Relaxed structures from a DFT study of these cases, among others:
- the reaction Zn(CH3)* + F* + CH4(g) → Zn(CH3)2* + HF(g) at the added Zn atom (originally bonded to 5 F) on ZnF2(110) with one added ZnF2 unit
- the reaction Zn(CH3)2* → Zn(CH3)2(g) at the added Zn atom (originally bonded to 5 F) on ZnF2(110) with one added ZnF2 unit
- the reaction Zn* + 2 F* → ZnF2(g) at the added Zn atom (originally bonded to 5 F) on ZnF2(110) with one added ZnF2 unit
- the reaction Zn* + 2 F* + 2 CH4(g) → Zn(CH3)2(g) + 2 HF(g) at the added Zn atom (originally bonded to 5 F) on ZnF2(110) with one added ZnF2 unit
- the etch reaction ZnF2(s) + 2 CH4(g) → Zn(CH3)2(g) + 2 HF(g) of bulk ZnF2 (P42/mnm)
- the reaction Zn(CH3)* + F* + Al(CH3)3(g) → Zn(CH3)2* + AlF(CH3)2(g) at the added Zn atom (originally bonded to 5 F) on ZnF2(110) with one added ZnF2 unit
- the reaction Zn* + 2 F* + 2 Al(CH3)3(g) → Zn(CH3)2(g) + 2 AlF(CH3)2(g) at the added Zn atom (originally bonded to 5 F) on ZnF2(110) with one added ZnF2 unit
- the added Zn atom (originally bonded to 5 F) carrying 1 CH3 (the surface has 1 F fewer) on ZnF2(110) with one added ZnF2 unit

They can include metastable forms and reference structures, such as a clean host or a free molecule. Learned potentials proposed many of the starting structures, and made any amorphous part.

A slab (C2F96H6Zn49), relaxed in r2SCAN+rVV10 with the first 40 atoms held:
153
Lattice="13.2354 0 0 6.6177 12.4841 0 0 0 30" pbc="T T F"
F 0.038 0 6
F 6.654 0 6
F 6.655 3.121 6
F 13.273 3.121 6
F 6.655 6.242 6
F 13.272 6.242 6
F 6.656 9.364 6
F 13.272 9.363 6
F 4.474 1.561 6.997
F 11.092 1.561 6.997
F 4.474 4.682 6.997
F 11.091 4.682 6.997
F 4.474 7.803 6.997
F 11.091 7.803 6.997
F 11.091 10.924 6.997
F 17.709 10.924 6.997
Zn 6.56 1.561 7.133
Zn 13.178 1.561 7.133
Zn 6.56 4.682 7.133
Zn 13.178 4.682 7.133
Zn 6.56 7.803 7.133
Zn 13.178 7.803 7.133
Zn 6.56 10.924 7.133
Zn 13.178 10.924 7.133
F 2.024 1.561 7.246
F 8.642 1.561 7.245
F 8.642 4.682 7.246
F 15.259 4.682 7.246
F 8.642 7.803 7.246
F 15.259 7.803 7.245
F 8.642 10.924 7.246
F 15.259 10.924 7.246
Zn 3.267 0 7.312
Zn 9.885 0 7.311
Zn 3.267 3.121 7.311
Zn 9.884 3.121 7.311
Zn 9.884 6.242 7.312
Zn 16.502 6.242 7.311
Zn 9.884 9.363 7.312
Zn 16.502 9.363 7.311
F 13.075 0.004 8.558
F 6.461 3.122 8.56
F 13.081 3.125 8.557
F 6.46 6.242 8.562
F 13.08 6.242 8.557
F 6.461 9.362 8.56
F 13.08 9.359 8.557
F 13.074 12.481 8.558
F 3.418 0.008 9.259
F 3.406 3.121 9.265
F 10.032 3.151 9.264
F 3.403 6.242 9.265
F 10.027 6.242 9.286
F 10.032 9.333 9.265
F 16.641 9.363 9.265
F 16.653 12.477 9.259
F 1.329 1.558 10.426
F 7.938 1.554 10.417
F 14.562 4.682 10.443
F 14.562 7.803 10.443
F 7.937 10.93 10.417
F 14.565 10.926 10.426
Zn 9.929 1.561 10.518
Zn 13.24 3.116 10.548
F 7.942 4.687 10.456
Zn 13.238 6.242 10.546
F 7.941 7.797 10.456
Zn 13.24 9.369 10.548
Zn 9.929 10.923 10.518
Zn 0.003 0 10.562
Zn 6.621 0 10.562
Zn 3.314 1.564 10.563
Zn 6.627 3.121 10.559
Zn 3.315 4.681 10.556
Zn 9.93 4.708 10.62
Zn 6.619 6.242 10.564
Zn 9.931 7.776 10.62
Zn 16.55 7.803 10.556
Zn 6.627 9.363 10.558
Zn 16.55 10.921 10.562
F 5.299 1.559 10.683
F 11.919 1.561 10.677
F 5.298 4.678 10.676
F 11.927 4.683 10.699
F 5.298 7.806 10.676
F 11.927 7.801 10.7
F 11.919 10.924 10.677
F 18.535 10.925 10.683
F 9.828 0.003 11.842
F 9.805 3.086 11.817
F 9.806 9.398 11.818
F 9.828 12.482 11.842
F 3.222 3.126 11.86
F 9.825 6.242 11.95
F 16.461 6.242 11.856
F 16.458 9.358 11.86
F 13.445 3.084 12.548
F 13.445 9.4 12.548
F 0.172 0.003 12.566
F 6.762 3.109 12.559
F 6.734 6.242 12.567
F 13.455 6.242 12.557
F 6.761 9.375 12.559
F 13.408 12.481 12.565
F 11.267 4.619 13.683
F 11.267 7.863 13.686
Zn 3.347 0.013 13.792
Zn 3.375 3.128 13.811
Zn 9.993 3.093 13.755
Zn 3.359 6.242 13.805
Zn 9.993 9.391 13.755
Zn 16.61 9.356 13.81
Zn 16.582 12.471 13.792
F 11.23 1.538 13.868
F 4.602 1.556 13.873
F 4.603 4.691 13.918
Zn 13.304 4.664 13.901
F 4.603 7.794 13.918
Zn 13.304 7.82 13.901
F 11.229 10.946 13.868
F 17.837 10.928 13.876
Zn 6.687 1.554 13.988
Zn 13.303 1.565 14.004
Zn 6.702 4.676 13.986
Zn 9.979 6.242 13.999
Zn 6.702 7.808 13.986
Zn 6.687 10.929 13.988
Zn 13.303 10.919 14.003
F 8.772 1.542 14.121
F 2.152 1.583 14.146
F 8.77 4.607 14.07
F 15.377 4.685 14.121
F 15.376 7.799 14.121
F 8.771 7.876 14.07
F 8.772 10.942 14.121
F 15.387 10.901 14.145
F 13.222 0.005 15.134
F 6.574 3.114 15.123
F 13.17 3.159 15.12
F 6.682 6.242 15.125
F 13.199 6.241 15.115
F 13.172 9.325 15.119
F 6.575 9.37 15.123
F 13.221 12.479 15.133
H 10.746 5.31 15.733
H 10.743 7.171 15.741
C 10.57 6.238 16.287
H 9.619 6.234 16.809
Zn 12.284 6.232 17.248
H 14.521 7.022 18.031
H 14.377 5.27 18.22
C 13.851 6.219 18.343
H 13.627 6.35 19.402

A slab (C2F96H6Zn49), relaxed in r2SCAN+rVV10 with the first 40 atoms held:
153
Lattice="13.2354 0 0 6.6177 12.4841 0 0 0 30" pbc="T T F"
F 0.038 0 6
F 6.654 0 6
F 6.655 3.121 6
F 13.273 3.121 6
F 6.655 6.242 6
F 13.272 6.242 6
F 6.656 9.364 6
F 13.272 9.363 6
F 4.474 1.561 6.997
F 11.092 1.561 6.997
F 4.474 4.682 6.997
F 11.091 4.682 6.997
F 4.474 7.803 6.997
F 11.091 7.803 6.997
F 11.091 10.924 6.997
F 17.709 10.924 6.997
Zn 6.56 1.561 7.133
Zn 13.178 1.561 7.133
Zn 6.56 4.682 7.133
Zn 13.178 4.682 7.133
Zn 6.56 7.803 7.133
Zn 13.178 7.803 7.133
Zn 6.56 10.924 7.133
Zn 13.178 10.924 7.133
F 2.024 1.561 7.246
F 8.642 1.561 7.245
F 8.642 4.682 7.246
F 15.259 4.682 7.246
F 8.642 7.803 7.246
F 15.259 7.803 7.245
F 8.642 10.924 7.246
F 15.259 10.924 7.246
Zn 3.267 0 7.312
Zn 9.885 0 7.311
Zn 3.267 3.121 7.311
Zn 9.884 3.121 7.311
Zn 9.884 6.242 7.312
Zn 16.502 6.242 7.311
Zn 9.884 9.363 7.312
Zn 16.502 9.363 7.311
F 13.076 0.003 8.558
F 6.462 3.122 8.56
F 13.08 3.125 8.556
F 6.461 6.242 8.561
F 13.079 6.243 8.556
F 6.461 9.362 8.559
F 13.079 9.36 8.556
F 13.077 12.482 8.56
F 3.417 0.008 9.259
F 3.406 3.121 9.265
F 10.028 3.148 9.267
F 3.402 6.244 9.265
F 10.025 6.241 9.284
F 10.031 9.333 9.264
F 16.639 9.364 9.266
F 16.648 12.48 9.261
F 1.329 1.558 10.427
F 7.938 1.556 10.425
F 14.561 4.682 10.438
F 14.56 7.804 10.444
F 7.938 10.929 10.42
F 14.563 10.925 10.43
Zn 9.929 1.562 10.528
Zn 13.239 3.116 10.548
F 7.941 4.687 10.455
Zn 13.237 6.241 10.544
F 7.941 7.798 10.459
Zn 13.237 9.369 10.546
Zn 9.929 10.924 10.52
Zn 0.003 0 10.561
Zn 6.621 0.001 10.565
Zn 3.314 1.564 10.563
Zn 6.626 3.122 10.56
Zn 3.313 4.682 10.557
Zn 9.93 4.704 10.615
Zn 6.618 6.242 10.563
Zn 9.929 7.775 10.614
Zn 16.548 7.804 10.559
Zn 6.624 9.364 10.557
Zn 16.548 10.922 10.563
F 5.299 1.56 10.685
F 11.918 1.56 10.676
F 5.296 4.678 10.674
F 11.925 4.682 10.695
F 5.296 7.806 10.674
F 11.926 7.801 10.7
F 11.919 10.926 10.674
F 18.533 10.927 10.677
F 9.829 0.002 11.847
F 9.812 3.092 11.83
F 9.82 9.394 11.817
F 9.829 12.481 11.841
F 3.222 3.127 11.859
F 9.832 6.238 11.942
F 16.459 6.243 11.857
F 16.458 9.361 11.862
F 13.435 3.091 12.546
F 13.433 9.397 12.548
F 0.169 0.001 12.563
F 6.766 3.113 12.561
F 6.733 6.238 12.564
F 13.446 6.238 12.551
F 6.749 9.379 12.556
F 13.406 12.482 12.569
F 11.262 4.633 13.723
F 11.255 7.843 13.732
Zn 3.348 0.011 13.791
Zn 3.375 3.127 13.81
Zn 9.994 3.1 13.772
Zn 3.356 6.243 13.807
Zn 9.999 9.387 13.754
Zn 16.609 9.359 13.814
Zn 16.581 12.474 13.797
F 11.227 1.54 13.873
F 4.604 1.555 13.873
F 4.602 4.69 13.914
Zn 13.305 4.667 13.916
F 4.6 7.794 13.916
Zn 13.305 7.82 13.89
F 11.231 10.945 13.866
F 17.835 10.93 13.883
Zn 6.687 1.555 13.991
Zn 13.303 1.562 13.997
Zn 6.699 4.677 13.989
Zn 9.97 6.244 13.986
Zn 6.692 7.808 13.98
F 8.757 7.876 14.028
Zn 6.687 10.927 13.987
Zn 13.302 10.92 14.008
F 8.771 1.546 14.125
F 2.154 1.58 14.138
F 8.773 4.619 14.095
F 15.378 4.685 14.12
F 15.377 7.805 14.118
F 8.775 10.936 14.116
F 15.383 10.902 14.146
F 13.227 0.003 15.13
F 6.574 3.115 15.125
F 13.185 3.148 15.112
F 6.675 6.245 15.122
F 13.222 6.256 15.105
F 13.157 9.322 15.119
F 6.582 9.367 15.122
F 13.22 12.479 15.138
H 10.9 5.591 15.699
H 10.221 7.313 15.856
C 10.547 6.396 16.358
H 9.731 6.029 16.976
Zn 12.273 6.888 17.149
H 14.686 7.456 17.414
C 13.835 7.456 18.099
H 13.711 8.47 18.484
H 14.069 6.8 18.939

A slab (C2F96H6Zn49), relaxed in r2SCAN+rVV10 with the first 40 atoms held:
153
Lattice="13.2354 0 0 6.6177 12.4841 0 0 0 30" pbc="T T F"
F 0.038 0 6
F 6.654 0 6
F 6.655 3.121 6
F 13.273 3.121 6
F 6.655 6.242 6
F 13.272 6.242 6
F 6.656 9.364 6
F 13.272 9.363 6
F 4.474 1.561 6.997
F 11.092 1.561 6.997
F 4.474 4.682 6.997
F 11.091 4.682 6.997
F 4.474 7.803 6.997
F 11.091 7.803 6.997
F 11.091 10.924 6.997
F 17.709 10.924 6.997
Zn 6.56 1.561 7.133
Zn 13.178 1.561 7.133
Zn 6.56 4.682 7.133
Zn 13.178 4.682 7.133
Zn 6.56 7.803 7.133
Zn 13.178 7.803 7.133
Zn 6.56 10.924 7.133
Zn 13.178 10.924 7.133
F 2.024 1.561 7.246
F 8.642 1.561 7.245
F 8.642 4.682 7.246
F 15.259 4.682 7.246
F 8.642 7.803 7.246
F 15.259 7.803 7.245
F 8.642 10.924 7.246
F 15.259 10.924 7.246
Zn 3.267 0 7.312
Zn 9.885 0 7.311
Zn 3.267 3.121 7.311
Zn 9.884 3.121 7.311
Zn 9.884 6.242 7.312
Zn 16.502 6.242 7.311
Zn 9.884 9.363 7.312
Zn 16.502 9.363 7.311
F 13.074 0.003 8.559
F 6.461 3.122 8.56
F 13.08 3.125 8.557
F 6.46 6.242 8.561
F 13.08 6.242 8.557
F 6.46 9.362 8.559
F 13.08 9.36 8.557
F 13.075 12.481 8.559
F 3.417 0.008 9.259
F 3.405 3.121 9.266
F 10.031 3.152 9.265
F 3.402 6.242 9.265
F 10.026 6.242 9.286
F 10.031 9.333 9.264
F 16.64 9.363 9.265
F 16.652 12.477 9.259
F 1.329 1.559 10.426
F 7.936 1.554 10.417
F 14.561 4.681 10.443
F 14.561 7.803 10.442
F 7.937 10.931 10.418
F 14.564 10.926 10.425
Zn 9.928 1.561 10.519
Zn 13.239 3.115 10.548
F 7.941 4.687 10.457
Zn 13.237 6.242 10.546
F 7.941 7.797 10.455
Zn 13.239 9.369 10.548
Zn 9.928 10.924 10.518
Zn 0.002 0.001 10.563
Zn 6.62 0 10.563
Zn 3.314 1.565 10.563
Zn 6.626 3.121 10.559
Zn 3.314 4.682 10.557
Zn 9.93 4.709 10.62
Zn 6.618 6.242 10.563
Zn 9.93 7.776 10.619
Zn 16.549 7.803 10.557
Zn 6.626 9.363 10.558
Zn 16.549 10.921 10.562
F 5.298 1.56 10.682
F 11.918 1.56 10.676
F 5.297 4.678 10.675
F 11.926 4.683 10.7
F 5.296 7.806 10.674
F 11.926 7.802 10.7
F 11.918 10.924 10.677
F 18.534 10.924 10.682
F 9.827 0.002 11.842
F 9.804 3.086 11.817
F 9.805 9.399 11.817
F 9.828 12.482 11.843
F 3.223 3.127 11.862
F 9.824 6.244 11.95
F 16.461 6.242 11.857
F 16.456 9.358 11.86
F 13.444 3.084 12.548
F 13.444 9.402 12.548
F 0.169 0.002 12.566
F 6.757 3.109 12.559
F 6.732 6.242 12.566
F 13.454 6.243 12.556
F 6.76 9.373 12.558
F 13.407 12.482 12.566
F 11.265 4.621 13.679
F 11.267 7.867 13.685
Zn 3.346 0.015 13.793
Zn 3.373 3.129 13.813
Zn 9.993 3.093 13.755
Zn 3.358 6.241 13.807
Zn 9.993 9.393 13.752
Zn 16.61 9.356 13.81
Zn 16.582 12.471 13.792
F 11.228 1.538 13.868
F 4.6 1.558 13.88
F 4.602 4.69 13.921
Zn 13.302 4.665 13.899
F 4.602 7.793 13.917
Zn 13.303 7.82 13.905
F 11.229 10.947 13.871
F 17.837 10.928 13.871
Zn 6.687 1.555 13.989
Zn 13.301 1.567 14.006
Zn 6.701 4.676 13.987
Zn 9.974 6.243 13.999
Zn 6.701 7.809 13.983
Zn 6.686 10.93 13.991
Zn 13.303 10.919 14.003
F 8.771 1.541 14.119
F 2.149 1.584 14.145
F 8.768 4.606 14.065
F 15.375 4.685 14.124
F 15.376 7.799 14.12
F 8.771 7.879 14.071
F 8.771 10.944 14.121
F 15.388 10.9 14.149
F 13.218 0.007 15.135
F 6.577 3.114 15.125
F 13.163 3.162 15.119
F 6.685 6.244 15.123
F 13.199 6.241 15.112
F 13.17 9.327 15.12
F 6.576 9.37 15.123
F 13.221 12.478 15.134
H 10.723 5.289 15.731
H 10.764 7.149 15.726
C 10.568 6.225 16.279
H 9.617 6.246 16.8
Zn 12.283 6.19 17.239
H 14.451 5.264 18.049
H 14.45 7.029 18.177
C 13.849 6.13 18.335
H 13.619 6.053 19.398

A slab (C2F96H6Zn49), relaxed in r2SCAN+rVV10 with the first 40 atoms held:
153
Lattice="13.2354 0 0 6.6177 12.4841 0 0 0 30" pbc="T T F"
F 0.038 0 6
F 6.654 0 6
F 6.655 3.121 6
F 13.273 3.121 6
F 6.655 6.242 6
F 13.272 6.242 6
F 6.656 9.364 6
F 13.272 9.363 6
F 4.474 1.561 6.997
F 11.092 1.561 6.997
F 4.474 4.682 6.997
F 11.091 4.682 6.997
F 4.474 7.803 6.997
F 11.091 7.803 6.997
F 11.091 10.924 6.997
F 17.709 10.924 6.997
Zn 6.56 1.561 7.133
Zn 13.178 1.561 7.133
Zn 6.56 4.682 7.133
Zn 13.178 4.682 7.133
Zn 6.56 7.803 7.133
Zn 13.178 7.803 7.133
Zn 6.56 10.924 7.133
Zn 13.178 10.924 7.133
F 2.024 1.561 7.246
F 8.642 1.561 7.245
F 8.642 4.682 7.246
F 15.259 4.682 7.246
F 8.642 7.803 7.246
F 15.259 7.803 7.245
F 8.642 10.924 7.246
F 15.259 10.924 7.246
Zn 3.267 0 7.312
Zn 9.885 0 7.311
Zn 3.267 3.121 7.311
Zn 9.884 3.121 7.311
Zn 9.884 6.242 7.312
Zn 16.502 6.242 7.311
Zn 9.884 9.363 7.312
Zn 16.502 9.363 7.311
F 6.463 0.003 8.558
F 13.08 0.003 8.556
F 6.466 3.123 8.56
F 13.079 3.123 8.557
F 6.466 6.24 8.56
F 13.079 6.241 8.558
F 6.463 9.361 8.558
F 13.08 9.36 8.556
F 3.407 0.008 9.26
F 10.023 0.024 9.26
F 3.401 3.12 9.265
F 10.008 3.142 9.286
F 3.401 6.243 9.265
F 10.009 6.22 9.284
F 10.024 9.342 9.26
F 16.643 9.354 9.259
F 1.326 1.562 10.439
F 14.56 4.682 10.437
F 14.561 7.801 10.439
F 7.939 10.928 10.421
F 14.556 10.919 10.42
F 7.935 1.565 10.464
F 7.935 4.681 10.494
F 7.935 7.799 10.461
Zn 9.928 10.928 10.526
Zn 16.546 10.92 10.522
Zn 0 0 10.554
Zn 3.309 1.565 10.56
Zn 9.927 1.584 10.587
Zn 6.613 3.121 10.556
Zn 13.233 3.121 10.551
Zn 3.307 4.682 10.552
Zn 9.925 4.68 10.649
Zn 6.614 6.243 10.557
Zn 13.233 6.242 10.551
Zn 9.927 7.782 10.578
Zn 16.545 7.798 10.561
Zn 6.62 9.366 10.557
Zn 13.235 9.363 10.555
Zn 13.239 12.482 10.556
F 5.292 1.556 10.667
F 11.921 1.56 10.681
F 5.289 4.682 10.659
F 11.921 4.682 10.697
F 5.292 7.808 10.668
F 11.921 7.804 10.68
F 11.914 10.922 10.664
F 18.532 10.925 10.664
F 9.82 9.394 11.814
F 16.456 9.359 11.849
F 16.436 12.45 11.811
F 3.221 0.005 11.85
F 3.231 3.128 11.864
F 9.854 3.104 11.921
F 16.466 6.235 11.864
F 9.852 6.264 11.911
F 6.682 3.115 12.561
F 13.438 3.117 12.55
F 13.436 6.247 12.551
F 6.686 6.25 12.562
F 6.739 9.382 12.559
F 13.42 9.378 12.556
F 6.805 12.467 12.555
F 13.353 12.465 12.558
F 11.242 1.476 13.736
F 11.24 7.883 13.749
Zn 3.35 0.024 13.799
Zn 3.348 3.129 13.812
F 11.233 4.688 13.801
Zn 3.349 6.233 13.812
Zn 16.585 9.339 13.797
Zn 9.974 9.414 13.754
Zn 16.591 12.432 13.751
F 4.594 1.578 13.93
Zn 9.994 3.058 13.936
Zn 13.291 4.683 13.939
Zn 9.988 6.305 13.916
F 4.594 7.785 13.929
F 17.836 10.89 13.883
F 11.218 10.957 13.883
F 8.741 1.474 13.98
Zn 6.679 1.555 13.969
Zn 13.291 1.555 13.952
F 4.594 4.681 13.965
Zn 6.679 4.682 13.963
F 8.739 4.687 13.974
Zn 6.677 7.809 13.972
Zn 13.291 7.809 13.956
F 8.742 7.887 13.993
Zn 6.678 10.925 13.995
Zn 13.296 10.923 13.996
F 2.134 1.578 14.131
F 15.367 4.681 14.138
F 15.371 7.786 14.131
F 15.378 10.889 14.129
F 8.761 10.958 14.131
F 6.604 0.006 15.132
F 13.184 0.013 15.123
F 6.7 3.12 15.127
F 13.129 3.124 15.1
F 6.694 6.243 15.128
F 13.139 6.239 15.103
F 6.602 9.36 15.133
F 13.185 9.352 15.125
H 10.84 2.104 15.946
H 10.85 7.231 15.966
Zn 10.091 4.68 16.1
H 9.078 2.287 16.293
C 10.061 2.755 16.348
H 9.084 7.068 16.297
C 10.064 6.597 16.38
H 10.319 2.808 17.416
H 10.304 6.565 17.452
